Relaxed crystal structures

Ba3Pb2Fe4O11 (I4/mmm), relaxed in r2SCAN:
{"group": "I4/mmm", "cell": {"a": 3.916, "c": 40.061}, "sites": [["Ba", "2b", 0, 0, 0.5], ["Ba", "4e", 0, 0, 0.3999], ["Pb", "4e", 0, 0, 0.2872], ["Fe", "4e", 0, 0, 0.0477], ["Fe", "4e", 0, 0, 0.1659], ["O", "2a", 0, 0, 0], ["O", "4e", 0, 0, 0.1217], ["O", "8g", 0, 0.5, 0.0552], ["O", "8g", 0, 0.5, 0.1823]]}

RaFe2As2 (I4/mmm), relaxed in r2SCAN:
{"group": "I4/mmm", "cell": {"a": 4.08, "c": 13.508}, "sites": [["Ra", "2a", 0, 0, 0], ["Fe", "4d", 0, 0.5, 0.25], ["As", "4e", 0, 0, 0.3512]]}

RaFe2AsP (I4mm), relaxed in r2SCAN:
{"group": "I4mm", "cell": {"a": 4.01, "c": 13.294}, "sites": [["Ra", "2a", 0, 0, 0], ["Fe", "4b", 0, 0.5, 0.2425], ["As", "2a", 0, 0, 0.3473], ["P", "2a", 0, 0, 0.6515]]}

CsFe2AsS (I4mm), relaxed in r2SCAN:
{"group": "I4mm", "cell": {"a": 3.965, "c": 14.737}, "sites": [["Cs", "2a", 0, 0, 0], ["Fe", "4b", 0, 0.5, 0.244], ["As", "2a", 0, 0, 0.3387], ["S", "2a", 0, 0, 0.6579]]}

CsFe2PTe (I4mm), relaxed in r2SCAN:
{"group": "I4mm", "cell": {"a": 4.058, "c": 15.617}, "sites": [["Cs", "2a", 0, 0, 0], ["Fe", "4b", 0, 0.5, 0.2777], ["P", "2a", 0, 0, 0.3516], ["Te", "2a", 0, 0, 0.6693]]}

RaFe2AsP (I4mm), relaxed in PBE:
{"group": "I4mm", "cell": {"a": 3.892, "c": 12.999}, "sites": [["Ra", "2a", 0, 0, 0], ["Fe", "4b", 0, 0.5, 0.2397], ["As", "2a", 0, 0, 0.3391], ["P", "2a", 0, 0, 0.6584]]}
